Relaxed structures: Pna21 BiInO3(110) on Fm-3m MgO(100)

1 cell of BiInO3(110) on 8 of MgO(100), with [001] along [001]; the film is strained by +2.1% and +0.6% in the plane and −1.0% along its normal. The learned potential PET-MAD placed the film on the substrate, for up to three pairs of terminations. DFT then relaxed up to 6 Å on each side of the interface, with the rest of the substrate held and the rest of the film rigid, and the same atoms of each slab alone.

The interface (20 Bi, 20 In, 72 Mg and 132 O atoms), relaxed in r2SCAN+rVV10:
244
Lattice="5.9181 5.9181 0 -5.9181 5.9181 0 0 0 53.76" pbc="T T F"
O 1.477 1.479 7.219
Mg -0.003 2.959 7.234
Mg 2.956 2.959 7.234
O -1.482 4.438 7.219
O 1.477 4.438 7.219
O 4.436 4.438 7.219
Mg -2.962 5.918 7.234
Mg -0.003 5.918 7.234
Mg 2.956 5.918 7.234
Mg 5.915 5.918 7.234
O -1.482 7.397 7.219
O 1.477 7.398 7.219
O 4.436 7.397 7.219
Mg -0.003 8.877 7.234
Mg 2.956 8.877 7.234
O 1.477 10.357 7.219
Mg 1.477 1.479 9.323
O -0.003 2.958 9.341
O 2.956 2.959 9.341
Mg -1.482 4.439 9.323
Mg 1.477 4.439 9.323
Mg 4.436 4.439 9.323
O -2.962 5.918 9.341
O -0.003 5.918 9.341
O 2.956 5.918 9.341
O 5.915 5.918 9.341
Mg -1.482 7.397 9.323
Mg 1.477 7.397 9.323
Mg 4.436 7.397 9.323
O -0.003 8.877 9.341
O 2.956 8.877 9.341
Mg 1.477 10.357 9.323
O 1.478 1.479 11.435
Mg -0.002 2.959 11.417
Mg 2.957 2.959 11.417
O -1.481 4.438 11.435
O 1.478 4.438 11.435
O 4.437 4.438 11.435
Mg -2.961 5.918 11.417
Mg -0.002 5.918 11.417
Mg 2.957 5.918 11.417
Mg 5.916 5.918 11.417
O -1.481 7.397 11.435
O 1.478 7.397 11.435
O 4.437 7.397 11.435
Mg -0.002 8.877 11.417
Mg 2.957 8.877 11.417
O 1.478 10.356 11.435
O 0 0 13.517
Mg -1.48 1.48 13.517
Mg 1.48 1.48 13.517
O -2.959 2.959 13.517
O 0 2.959 13.517
O 2.959 2.959 13.517
Mg -4.439 4.439 13.517
Mg -1.48 4.439 13.517
Mg 1.479 4.439 13.517
Mg 4.439 4.439 13.517
O -2.959 5.918 13.517
O 0 5.918 13.517
O 2.959 5.918 13.517
Mg -1.48 7.398 13.517
Mg 1.479 7.398 13.517
O 0 8.877 13.517
Mg 0 0 15.61
O -1.48 1.48 15.61
O 1.48 1.48 15.61
Mg -2.959 2.959 15.61
Mg 0 2.959 15.61
Mg 2.959 2.959 15.61
O -4.439 4.439 15.61
O -1.48 4.439 15.61
O 1.479 4.439 15.61
O 4.439 4.439 15.61
Mg -2.959 5.918 15.61
Mg 0 5.918 15.61
Mg 2.959 5.918 15.61
O -1.48 7.398 15.61
O 1.479 7.398 15.61
Mg 0 8.877 15.61
O 0 0 17.702
Mg -1.48 1.48 17.702
Mg 1.48 1.48 17.702
O -2.959 2.959 17.702
O 0 2.959 17.702
O 2.959 2.959 17.702
Mg -4.439 4.439 17.702
Mg -1.48 4.439 17.702
Mg 1.479 4.439 17.702
Mg 4.439 4.439 17.702
O -2.959 5.918 17.702
O 0 5.918 17.702
O 2.959 5.918 17.702
Mg -1.48 7.398 17.702
Mg 1.479 7.398 17.702
O 0 8.877 17.702
Mg 0 -0.001 19.812
O 1.476 1.477 19.807
Mg -0.009 2.951 19.804
O -1.482 4.432 19.807
O 1.473 4.432 19.801
O 4.441 4.44 19.801
Mg -2.962 5.911 19.805
Mg -0.003 5.914 19.803
Mg 2.957 5.917 19.796
O -1.481 7.395 19.801
O 1.479 7.398 19.803
O 4.435 7.395 19.81
Mg -2.959 8.876 19.801
Mg 0.002 8.879 19.798
Mg 2.957 8.877 19.813
O 1.478 10.356 19.81
O -0.018 2.94 21.925
O 2.968 2.971 21.886
Mg -4.432 4.444 21.935
Mg -1.492 4.419 21.929
Mg 1.454 4.413 21.886
O -2.961 5.906 21.902
O 0.005 5.916 21.892
O 2.952 5.91 21.881
O 5.907 5.917 21.935
Mg -4.447 7.386 21.914
Mg -1.49 7.383 21.889
Mg 1.483 7.409 21.905
Mg 4.433 7.396 21.924
O 0.001 8.882 21.893
O 2.953 8.866 21.936
Mg -1.465 10.367 21.901
Mg 2.886 5.853 23.865
Mg -0.026 8.855 23.909
O -1.457 4.449 24.005
O 1.475 4.426 24.017
Mg -2.939 5.933 24.008
Mg -0.021 5.909 23.981
O -4.397 7.42 23.956
O -1.475 7.401 23.994
Mg -2.957 8.858 23.969
Mg 0.025 2.962 24.057
O 4.427 4.434 24.077
O 4.36 7.329 24.117
O 1.454 7.372 24.051
O 1.464 10.356 24.09
Mg -2.952 3.007 24.191
Mg -5.847 5.962 24.165
O 0.032 0.883 26.224
O -2.683 2.849 26.277
Bi 3.905 6.775 26.448
Bi 0.652 9.363 26.832
O -1.022 7.807 27.669
O -3.971 4.902 27.774
O -0.818 10.623 27.843
O -0.483 4.581 28.146
In -2.31 3.618 28.192
In -5.304 6.479 28.213
In 0.431 6.439 28.396
In -2.34 9.351 28.394
O 1.58 8.227 28.515
O -1.372 1.616 28.584
O 1.901 2.157 28.836
O 2.108 4.988 28.899
Bi 0.645 3.722 29.934
Bi -2.382 6.687 30.155
O -2.741 3.996 30.318
O -5.378 5.713 30.275
O -0.186 6.188 30.426
O -1.73 8.789 30.356
Bi 3.953 6.41 30.528
Bi 1.071 9.388 30.508
O -0.75 1.915 31.642
O 2.315 7.577 31.616
O 1.769 4.345 31.936
O -3.304 7.264 32.063
In -2.23 3.327 32.34
In -5.187 6.281 32.328
In 0.729 6.292 32.327
In -2.239 9.252 32.339
O 4.662 5.217 32.601
O -4.178 4.365 32.73
O -0.965 4.929 32.991
O -0.685 7.791 33.021
Bi 0.806 3.602 34.115
Bi -2.144 6.523 34.093
O -2.32 2.472 34.321
O 1.391 5.736 34.34
O 0.349 0.861 34.379
O 3.021 3.072 34.399
Bi 4.139 6.171 34.605
Bi 1.151 9.143 34.622
O -3.507 4.699 35.691
O -0.452 10.336 35.724
O -1.01 7.123 35.988
O -0.165 4.125 36.115
In -2.048 3.142 36.38
In -5.009 6.106 36.392
In 0.901 6.113 36.391
In -2.05 9.071 36.379
O 1.883 7.996 36.654
O -1.038 1.226 36.782
O -3.744 7.708 37.043
O 2.455 4.651 37.073
Bi 0.995 3.384 38.145
Bi -1.973 6.381 38.168
O -2.43 3.64 38.431
O -5.099 5.251 38.373
O -1.387 8.515 38.392
O 0.242 5.85 38.451
Bi 4.29 6.004 38.675
Bi 1.36 8.95 38.657
O -0.368 1.56 39.743
O 2.687 7.197 39.776
O 2.129 3.984 40.04
O -2.944 6.904 40.168
In -1.869 2.967 40.444
In -4.827 5.921 40.433
In 1.089 5.932 40.431
In -1.878 8.892 40.443
O -0.896 10.775 40.706
O -3.817 4.005 40.834
O -0.605 4.565 41.111
O -0.339 7.406 41.145
Bi -1.807 6.156 42.178
Bi 1.2 3.277 42.262
O -2.005 2.138 42.371
O -5.243 6.466 42.41
O 1.66 5.397 42.51
O -2.513 8.666 42.534
Bi 4.466 5.848 42.727
Bi 1.476 8.849 42.798
O -3.176 4.412 43.888
O -0.102 10.062 43.869
O -0.731 6.678 44.186
In -1.766 2.656 44.417
O 0.106 3.605 44.397
In -4.748 5.866 44.408
In 1.367 5.935 44.57
In -1.689 8.805 44.557
O 2.254 7.768 44.662
O -0.75 0.824 44.757
O 2.706 4.284 45.098
O -3.545 7.373 45.145
Bi 1.283 3.211 46.159
Bi -1.469 6.173 46.2
O 0.534 5.406 46.421
O -1.189 8.152 46.475

The strained slab of Pna21 BiInO3(110) alone (20 Bi, 20 In and 60 O atoms), relaxed in r2SCAN+rVV10:
100
Lattice="5.9181 5.9181 0 -5.9181 5.9181 0 0 0 33.6" pbc="T T F"
O -0.071 0.991 6.712
O 3.102 8.627 6.759
Bi 3.865 6.631 6.992
Bi 0.883 9.392 7.039
O -3.943 4.892 8.078
O -0.851 10.461 8.052
O -1.475 7.355 8.427
O -0.475 4.435 8.539
In -2.306 3.533 8.624
In -5.345 6.41 8.636
In 0.352 6.331 8.771
O 1.302 8.213 8.788
In -2.362 9.263 8.783
O 4.367 7.353 9.003
O 1.828 2.08 9.311
O 2.089 4.913 9.283
Bi 0.629 3.652 10.381
Bi -2.366 6.649 10.465
O -2.832 3.839 10.682
O -5.485 5.574 10.654
O -0.171 6.118 10.815
O -1.764 8.781 10.773
Bi 0.967 9.308 10.931
Bi 3.837 6.287 11.024
O -0.823 1.834 12.037
O 2.263 7.491 12.082
O 1.701 4.284 12.35
O -3.372 7.204 12.478
In -5.255 6.22 12.742
In 0.661 6.231 12.741
In -2.297 3.266 12.754
In -2.306 9.191 12.753
O 4.594 5.156 13.016
O -4.245 4.304 13.144
O -1.032 4.868 13.405
O -0.752 7.73 13.435
Bi 0.739 3.541 14.53
Bi -2.212 6.462 14.507
O -2.388 2.411 14.735
O 0.281 0.8 14.793
O 2.953 3.011 14.813
O 1.324 5.675 14.754
Bi 4.071 6.11 15.02
Bi 1.083 9.083 15.037
O -3.574 4.638 16.105
O -0.519 10.276 16.138
O -1.077 7.062 16.402
O -0.232 4.064 16.53
In -2.115 3.081 16.795
In -5.076 6.045 16.806
In 0.833 6.052 16.805
In -2.118 9.01 16.793
O 1.815 7.935 17.068
O -1.106 1.165 17.197
O 2.387 4.59 17.488
O -3.811 7.647 17.457
Bi 0.927 3.323 18.56
Bi -2.04 6.32 18.582
O -2.498 3.579 18.845
O -5.167 5.19 18.787
O -1.455 8.454 18.806
O 0.174 5.79 18.866
Bi 4.223 5.943 19.089
Bi 1.293 8.889 19.072
O -0.435 1.499 20.157
O 2.62 7.136 20.19
O 2.062 3.923 20.454
O -3.011 6.843 20.582
In -4.894 5.86 20.847
In 1.022 5.871 20.846
In -1.937 2.906 20.858
In -1.946 8.831 20.857
O -0.964 10.714 21.12
O -3.885 3.944 21.249
O -0.673 4.504 21.525
O -0.406 7.345 21.559
Bi -1.874 6.096 22.592
Bi 1.133 3.216 22.677
O -2.072 2.077 22.785
O -5.31 6.405 22.824
O 1.592 5.336 22.924
O -2.58 8.605 22.948
Bi 4.399 5.787 23.141
Bi 1.408 8.788 23.212
O -3.244 4.351 24.302
O -0.17 10.001 24.284
O -0.798 6.617 24.601
In -1.833 2.595 24.832
O 0.039 3.545 24.811
In -4.816 5.805 24.823
In 1.3 5.875 24.984
In -1.757 8.744 24.971
O 2.187 7.707 25.076
O 5.101 6.682 25.171
O 2.639 4.223 25.512
O -3.612 7.312 25.559
Bi 1.216 3.15 26.573
Bi -1.537 6.112 26.614
O 0.466 5.345 26.835
O -1.257 8.091 26.889

The interface (20 Bi, 20 In, 72 Mg and 132 O atoms), relaxed in r2SCAN+rVV10:
244
Lattice="5.9181 5.9181 0 -5.9181 5.9181 0 0 0 53.76" pbc="T T F"
O 1.477 1.479 7.224
Mg -0.003 2.959 7.24
Mg 2.956 2.959 7.24
O -1.482 4.438 7.224
O 1.477 4.438 7.224
O 4.436 4.438 7.224
Mg -2.962 5.918 7.24
Mg -0.003 5.918 7.24
Mg 2.956 5.918 7.24
Mg 5.915 5.918 7.24
O -1.482 7.397 7.224
O 1.477 7.398 7.224
O 4.436 7.397 7.224
Mg -0.003 8.877 7.24
Mg 2.956 8.877 7.24
O 1.477 10.357 7.224
Mg 1.477 1.479 9.328
O -0.003 2.958 9.347
O 2.956 2.959 9.347
Mg -1.482 4.439 9.328
Mg 1.477 4.439 9.328
Mg 4.436 4.439 9.328
O -2.962 5.918 9.347
O -0.003 5.918 9.347
O 2.956 5.918 9.347
O 5.915 5.918 9.347
Mg -1.482 7.397 9.328
Mg 1.477 7.397 9.328
Mg 4.436 7.397 9.328
O -0.003 8.877 9.347
O 2.956 8.877 9.347
Mg 1.477 10.357 9.328
O 1.478 1.479 11.44
Mg -0.002 2.959 11.423
Mg 2.957 2.959 11.423
O -1.481 4.438 11.44
O 1.478 4.438 11.44
O 4.437 4.438 11.44
Mg -2.961 5.918 11.423
Mg -0.002 5.918 11.423
Mg 2.957 5.918 11.423
Mg 5.916 5.918 11.423
O -1.481 7.397 11.44
O 1.478 7.397 11.44
O 4.437 7.397 11.44
Mg -0.002 8.877 11.423
Mg 2.957 8.877 11.423
O 1.478 10.356 11.44
O 0 0 13.523
Mg -1.48 1.48 13.523
Mg 1.48 1.48 13.523
O -2.959 2.959 13.523
O 0 2.959 13.523
O 2.959 2.959 13.523
Mg -4.439 4.439 13.523
Mg -1.48 4.439 13.523
Mg 1.479 4.439 13.523
Mg 4.439 4.439 13.523
O -2.959 5.918 13.523
O 0 5.918 13.523
O 2.959 5.918 13.523
Mg -1.48 7.398 13.523
Mg 1.479 7.398 13.523
O 0 8.877 13.523
Mg 0 0 15.615
O -1.48 1.48 15.615
O 1.48 1.48 15.615
Mg -2.959 2.959 15.615
Mg 0 2.959 15.615
Mg 2.959 2.959 15.615
O -4.439 4.439 15.615
O -1.48 4.439 15.615
O 1.479 4.439 15.615
O 4.439 4.439 15.615
Mg -2.959 5.918 15.615
Mg 0 5.918 15.615
Mg 2.959 5.918 15.615
O -1.48 7.398 15.615
O 1.479 7.398 15.615
Mg 0 8.877 15.615
O 0 0 17.707
Mg -1.48 1.48 17.707
Mg 1.48 1.48 17.707
O -2.959 2.959 17.707
O 0 2.959 17.707
O 2.959 2.959 17.707
Mg -4.439 4.439 17.707
Mg -1.48 4.439 17.707
Mg 1.479 4.439 17.707
Mg 4.439 4.439 17.707
O -2.959 5.918 17.707
O 0 5.918 17.707
O 2.959 5.918 17.707
Mg -1.48 7.398 17.707
Mg 1.479 7.398 17.707
O 0 8.877 17.707
Mg 0.003 0.003 19.808
O -1.477 1.481 19.81
O 1.479 1.48 19.811
Mg -2.954 2.96 19.818
Mg -0.003 2.962 19.81
O -4.436 4.437 19.811
O -1.478 4.437 19.819
O 1.478 4.435 19.811
Mg -2.954 5.915 19.811
Mg -0.001 5.913 19.818
Mg 2.961 5.916 19.798
O -1.477 7.396 19.811
O 1.485 7.393 19.807
Mg -2.961 8.873 19.809
Mg 0.009 8.867 19.8
O -1.473 10.35 19.803
Mg -1.483 1.506 21.921
O -0.003 2.959 21.93
O 2.959 2.966 21.901
Mg -4.412 4.433 21.912
Mg 1.45 4.44 21.921
O -2.956 5.921 21.911
O 0.014 5.918 21.93
O 2.971 5.905 21.877
O 5.906 5.922 21.902
Mg -4.439 7.395 21.91
Mg -1.467 7.37 21.92
Mg 1.494 7.381 21.909
O 0.019 8.857 21.899
O 2.959 8.863 21.933
Mg -1.458 10.336 21.87
Mg -1.481 4.442 21.961
Mg 3.031 5.837 23.844
Mg 0.019 8.873 23.921
O 1.474 1.485 24.028
Mg -0.004 2.961 24.022
Mg -5.891 5.924 23.987
Mg -2.971 5.932 24.018
O -1.487 7.43 24.003
Mg -2.97 8.849 23.972
O -1.461 10.337 24.032
O 1.45 10.377 23.97
O -1.486 4.444 24.068
O 1.51 4.429 24.076
O 1.549 7.32 24.102
O 4.436 7.368 24.094
Mg -2.971 3.046 24.235
Mg -0.069 5.913 24.262
O 2.204 8.841 26.282
O 0.102 6.492 26.354
Bi 2.16 6.79 26.376
Bi -0.719 9.314 26.835
O 0.6 10.931 27.642
O 3.779 4.769 27.694
O -2.325 7.904 27.675
In -0.802 6.4 28.229
In 2.243 9.547 28.245
O -1.875 4.612 28.3
In 2.252 3.464 28.393
In 5.155 6.392 28.404
O 3.302 7.493 28.645
O 0.304 8.337 28.566
O 0.527 2.143 28.785
O 0.834 4.95 28.941
Bi -0.656 3.699 29.942
Bi -3.561 6.689 30.166
O 2.871 2.905 30.351
O 5.092 5.591 30.354
O -1.392 6.339 30.4
O 1.849 9.916 30.364
Bi 2.663 6.367 30.6
Bi -0.236 9.264 30.599
O 1.059 7.557 31.693
O 3.896 7.799 31.683
O 0.506 4.323 31.964
O -4.567 7.243 32.092
In 2.416 3.313 32.367
In -0.534 6.271 32.355
In 5.386 6.26 32.357
In 2.425 9.224 32.368
O 3.399 5.196 32.63
O 0.478 10.262 32.759
O -2.228 4.908 33.019
O -1.947 7.769 33.05
Bi -0.457 3.581 34.144
Bi -3.407 6.502 34.122
O 2.335 8.369 34.349
O 1.758 3.05 34.428
O 0.129 5.715 34.368
O 5.004 6.758 34.407
Bi 2.876 6.15 34.634
Bi -0.112 9.122 34.651
O 1.148 10.596 35.719
O 4.203 4.397 35.752
O -2.273 7.102 36.017
O -1.428 4.104 36.144
In 2.605 3.132 36.407
In -0.362 6.092 36.419
In 5.565 6.085 36.42
In 2.607 9.039 36.409
O 0.62 7.975 36.682
O 3.617 7.123 36.811
O 0.912 1.769 37.072
O 1.192 4.63 37.102
Bi -0.268 3.363 38.174
Bi -3.235 6.36 38.196
O -2.65 8.494 38.421
O -0.444 11.148 38.401
O -1.021 5.829 38.48
O 2.225 9.537 38.46
Bi 3.027 5.983 38.703
Bi 0.097 8.929 38.686
O 1.424 7.176 39.804
O 4.288 7.457 39.771
O 0.866 3.963 40.069
O -4.206 6.883 40.196
In 2.777 2.953 40.472
In -0.174 5.911 40.46
In 5.747 5.899 40.461
In 2.786 8.864 40.473
O 3.759 4.835 40.734
O 0.838 9.902 40.863
O -1.91 4.596 41.034
O -1.625 7.385 41.18
Bi -3.111 6.105 42.105
Bi -0.167 3.214 42.221
O 2.025 2.614 42.496
O 0.388 5.334 42.496
O 5.402 6.416 42.467
O 2.88 8.162 42.468
Bi 3.257 5.988 42.843
Bi 0.171 8.833 42.867
O 1.393 10.331 43.842
O -1.411 9.951 44.008
O -0.947 3.653 44.318
In -3.068 8.646 44.426
O -1.972 6.747 44.523
O 1.081 7.627 44.535
In -0.019 11.772 44.489
In 0.172 5.802 44.556
In 2.895 8.721 44.61
O 4.056 6.841 44.801
O 1.252 1.399 45.322
O 1.583 4.167 45.279
Bi -0.036 3.145 46.188
O -2.941 3.921 46.338
O -0.484 5.373 46.513
Bi -2.521 5.902 46.495

The strained slab of Pna21 BiInO3(110) alone (20 Bi, 20 In and 60 O atoms), relaxed in r2SCAN+rVV10:
100
Lattice="5.9181 5.9181 0 -5.9181 5.9181 0 0 0 33.6" pbc="T T F"
Bi 2.473 6.803 6.727
O 1.958 8.838 6.703
O 0.487 6.397 6.88
Bi -0.288 9.286 7.036
O 3.889 4.644 7.907
O 0.736 10.907 7.932
O -2.506 7.448 8.419
In -0.623 6.294 8.612
In 2.425 3.378 8.735
In -3.547 3.569 8.663
O -1.723 4.485 8.697
O 3.318 7.342 8.686
In 5.215 6.248 8.796
O 0.227 8.378 8.898
O 0.594 1.996 9.195
O 0.975 4.793 9.367
Bi -0.502 3.561 10.342
Bi -3.342 6.664 10.384
O 5.11 5.423 10.722
O -1.183 6.314 10.75
O -2.932 8.811 10.747
O 1.907 9.704 10.722
Bi -0.213 9.163 10.992
Bi 2.669 6.209 11.123
O 3.955 7.691 12.03
O 1.174 7.407 12.188
O 0.561 4.245 12.352
O -4.512 7.165 12.479
In -0.479 6.193 12.743
In 5.441 6.182 12.744
In 2.471 3.235 12.755
In 2.48 9.146 12.756
O 3.453 5.118 13.018
O 0.532 10.184 13.146
O -2.173 4.83 13.407
O -1.893 7.691 13.437
Bi -0.402 3.503 14.532
Bi -3.353 6.424 14.509
O 2.39 8.291 14.737
O 1.812 2.972 14.816
O 0.183 5.637 14.756
O 5.059 6.68 14.795
Bi 2.931 6.072 15.021
Bi -0.057 9.044 15.039
O 4.258 4.319 16.14
O 1.203 10.518 16.107
O -2.218 7.024 16.404
O -1.373 4.026 16.532
In 2.66 3.054 16.795
In -0.308 6.014 16.807
In 5.619 6.006 16.808
In 2.662 8.961 16.797
O 0.675 7.897 17.07
O 3.672 7.045 17.198
O 0.966 1.69 17.459
O 1.247 4.552 17.49
Bi -0.213 3.285 18.561
Bi -3.181 6.282 18.584
O -2.595 8.416 18.808
O 2.28 9.458 18.847
O -0.389 11.07 18.789
O -0.966 5.751 18.868
Bi 3.082 5.905 19.091
Bi 0.152 8.851 19.074
O 1.479 7.098 20.192
O 4.342 7.378 20.159
O 0.921 3.885 20.456
O -4.152 6.805 20.584
In -0.119 5.833 20.847
In 5.801 5.821 20.849
In 2.832 2.874 20.859
In 2.841 8.785 20.86
O 3.814 4.757 21.122
O 0.893 9.823 21.251
O -1.855 4.517 21.422
O -1.57 7.307 21.567
Bi -3.057 6.027 22.493
Bi -0.112 3.136 22.609
O 2.08 2.536 22.883
O 0.443 5.256 22.884
O 5.457 6.338 22.855
O 2.935 8.084 22.855
Bi 3.311 5.909 23.23
Bi 0.226 8.755 23.255
O 1.448 10.253 24.23
O -1.356 9.873 24.395
O -0.892 3.575 24.706
In -3.013 8.568 24.814
In 0.227 5.724 24.944
O -1.918 6.668 24.911
O 1.136 7.549 24.923
In 0.035 11.694 24.876
In 2.949 8.643 24.997
O 4.11 6.763 25.189
O 1.307 1.321 25.709
O 1.638 4.089 25.667
Bi 0.018 3.067 26.576
O -2.886 3.843 26.726
O -0.429 5.295 26.9
Bi -2.466 5.824 26.883

The interface (20 Bi, 20 In, 72 Mg and 132 O atoms), relaxed in r2SCAN+rVV10:
244
Lattice="5.9181 5.9181 0 -5.9181 5.9181 0 0 0 53.76" pbc="T T F"
O 1.477 1.479 6.971
Mg -0.003 2.959 6.987
Mg 2.956 2.959 6.987
O -1.482 4.438 6.971
O 1.477 4.438 6.971
O 4.436 4.438 6.971
Mg -2.962 5.918 6.987
Mg -0.003 5.918 6.987
Mg 2.956 5.918 6.987
Mg 5.915 5.918 6.987
O -1.482 7.397 6.971
O 1.477 7.398 6.971
O 4.436 7.397 6.971
Mg -0.003 8.877 6.987
Mg 2.956 8.877 6.987
O 1.477 10.357 6.971
Mg 1.477 1.479 9.075
O -0.003 2.958 9.094
O 2.956 2.959 9.094
Mg -1.482 4.439 9.075
Mg 1.477 4.439 9.075
Mg 4.436 4.439 9.075
O -2.962 5.918 9.094
O -0.003 5.918 9.094
O 2.956 5.918 9.094
O 5.915 5.918 9.094
Mg -1.482 7.397 9.075
Mg 1.477 7.397 9.075
Mg 4.436 7.397 9.075
O -0.003 8.877 9.094
O 2.956 8.877 9.094
Mg 1.477 10.357 9.075
O 1.478 1.479 11.187
Mg -0.002 2.959 11.17
Mg 2.957 2.959 11.17
O -1.481 4.438 11.187
O 1.478 4.438 11.187
O 4.437 4.438 11.187
Mg -2.961 5.918 11.17
Mg -0.002 5.918 11.17
Mg 2.957 5.918 11.17
Mg 5.916 5.918 11.17
O -1.481 7.397 11.187
O 1.478 7.397 11.187
O 4.437 7.397 11.187
Mg -0.002 8.877 11.17
Mg 2.957 8.877 11.17
O 1.478 10.356 11.187
O 0 0 13.27
Mg -1.48 1.48 13.27
Mg 1.48 1.48 13.27
O -2.959 2.959 13.27
O 0 2.959 13.27
O 2.959 2.959 13.27
Mg -4.439 4.439 13.27
Mg -1.48 4.439 13.27
Mg 1.479 4.439 13.27
Mg 4.439 4.439 13.27
O -2.959 5.918 13.27
O 0 5.918 13.27
O 2.959 5.918 13.27
Mg -1.48 7.398 13.27
Mg 1.479 7.398 13.27
O 0 8.877 13.27
Mg 0 0 15.362
O -1.48 1.48 15.362
O 1.48 1.48 15.362
Mg -2.959 2.959 15.362
Mg 0 2.959 15.362
Mg 2.959 2.959 15.362
O -4.439 4.439 15.362
O -1.48 4.439 15.362
O 1.479 4.439 15.362
O 4.439 4.439 15.362
Mg -2.959 5.918 15.362
Mg 0 5.918 15.362
Mg 2.959 5.918 15.362
O -1.48 7.398 15.362
O 1.479 7.398 15.362
Mg 0 8.877 15.362
O 0 0 17.455
Mg -1.48 1.48 17.455
Mg 1.48 1.48 17.455
O -2.959 2.959 17.455
O 0 2.959 17.455
O 2.959 2.959 17.455
Mg -4.439 4.439 17.455
Mg -1.48 4.439 17.455
Mg 1.479 4.439 17.455
Mg 4.439 4.439 17.455
O -2.959 5.918 17.455
O 0 5.918 17.455
O 2.959 5.918 17.455
Mg -1.48 7.398 17.455
Mg 1.479 7.398 17.455
O 0 8.877 17.455
Mg -0.009 5.909 19.549
Mg 2.959 8.876 19.548
Mg 0.002 0.004 19.552
O 1.477 1.477 19.562
Mg -0.001 2.958 19.563
Mg 2.953 2.958 19.555
O -4.44 4.442 19.555
O -1.483 4.438 19.557
O 1.475 4.439 19.556
O 4.439 4.441 19.553
Mg -2.961 5.919 19.563
Mg 2.959 5.916 19.555
O -1.48 7.396 19.557
O 1.471 7.391 19.551
O 4.44 7.394 19.556
Mg -0.002 8.88 19.553
O 2.957 2.964 21.636
Mg 4.44 4.447 21.643
O 2.959 5.92 21.649
Mg 1.453 7.37 21.624
O 0.006 8.887 21.642
O 2.949 8.87 21.618
Mg -1.45 1.484 21.669
Mg 1.468 1.481 21.689
O -0.011 2.961 21.67
Mg -1.481 4.431 21.673
Mg 1.451 4.425 21.672
Mg -4.432 4.469 21.662
O -2.957 5.912 21.68
O -0.018 5.901 21.675
Mg -1.49 7.381 21.659
O 0 11.834 21.675
Mg 2.883 8.789 23.578
Mg 2.957 2.966 23.658
Mg 2.951 5.91 23.727
O -1.459 7.44 23.73
Mg -0.005 8.88 23.705
Mg 0.001 0.004 23.785
O 4.436 4.439 23.8
O 1.501 4.454 23.767
Mg 0.004 5.933 23.802
O -4.428 7.405 23.8
O 1.459 7.386 23.754
O 4.408 7.391 23.802
O 1.486 10.336 23.818
O -1.548 4.383 23.859
Mg -2.948 6.013 23.949
Mg 0.071 2.945 24.036
Bi -2.175 3.858 26.045
O -0.157 3.409 26.112
O -2.13 5.909 26.098
Bi -2.358 9.209 26.733
O -0.906 10.697 27.516
O 2.27 4.737 27.57
O -3.838 7.856 27.764
In 0.585 3.451 28.053
O -3.492 4.384 28.064
In -2.381 6.315 28.16
In 3.565 6.259 28.27
O -1.2 8.165 28.345
In 0.628 9.308 28.306
O -1.109 1.99 28.721
O 1.833 7.539 28.719
O -0.887 4.828 28.811
Bi -2.273 3.539 29.893
Bi 0.709 0.811 29.983
O 1.15 2.909 30.193
O 3.436 5.474 30.237
O -3.039 6.223 30.259
O 0.167 9.841 30.296
Bi 1.039 6.289 30.445
Bi -1.905 9.181 30.511
O -0.613 7.471 31.569
O 2.243 7.698 31.607
O -1.162 4.228 31.841
O -0.317 1.23 31.969
In 0.748 3.217 32.244
In -2.202 6.176 32.233
In 3.718 6.164 32.234
In 0.757 9.129 32.245
O 1.731 5.101 32.507
O -1.19 10.166 32.636
O -3.896 4.812 32.897
O -3.615 7.674 32.927
Bi -2.125 3.485 34.021
Bi -5.075 6.407 33.999
O -1.539 5.619 34.246
O 0.667 8.273 34.227
O 0.09 2.955 34.305
O 3.336 6.662 34.285
Bi 1.208 6.054 34.511
Bi -1.78 9.027 34.528
O 2.535 4.302 35.63
O -0.52 10.5 35.596
O -3.941 7.007 35.894
O -3.095 4.008 36.021
In 0.937 3.036 36.285
In -2.03 5.996 36.297
In 3.897 5.989 36.298
In 0.939 8.943 36.286
O -1.048 7.879 36.559
O 1.949 7.027 36.688
O -0.756 1.673 36.949
O -0.476 4.535 36.979
Bi -1.936 3.267 38.051
Bi -4.903 6.264 38.074
O 1.6 2.48 38.298
O 3.806 5.134 38.279
O 0.557 9.441 38.337
O -2.689 5.734 38.357
Bi 1.359 5.888 38.581
Bi -1.571 8.833 38.563
O 2.62 7.361 39.649
O -0.244 7.08 39.682
O -0.802 3.867 39.946
O 0.044 0.869 40.074
In 1.109 2.857 40.349
In -1.842 5.815 40.337
In 4.079 5.804 40.339
In 1.118 8.768 40.35
O 2.091 4.74 40.612
O -0.83 9.806 40.74
O -3.52 4.453 41.011
O -3.24 7.337 40.985
Bi -1.77 3.156 42.089
Bi -4.685 6.098 42.151
O -1.132 5.255 42.299
O 1.081 7.943 42.341
O 0.42 2.579 42.356
O 3.768 6.238 42.372
Bi 1.701 5.715 42.612
Bi -1.47 8.709 42.622
O -0.178 10.155 43.601
O 2.821 3.955 43.696
O -3.427 6.863 43.899
O -2.745 3.834 44.192
In 1.215 2.679 44.334
In -1.625 5.714 44.307
In 1.285 8.665 44.342
In 4.338 5.539 44.589
O 2.835 7.096 44.837
O -0.686 7.528 44.838
O -0.329 1.363 45.042
O -0.255 4.127 45.046
Bi -1.797 2.669 45.846
O 4.215 4.393 46.301
O 1.143 9.117 46.35
Bi -0.767 8.594 46.793
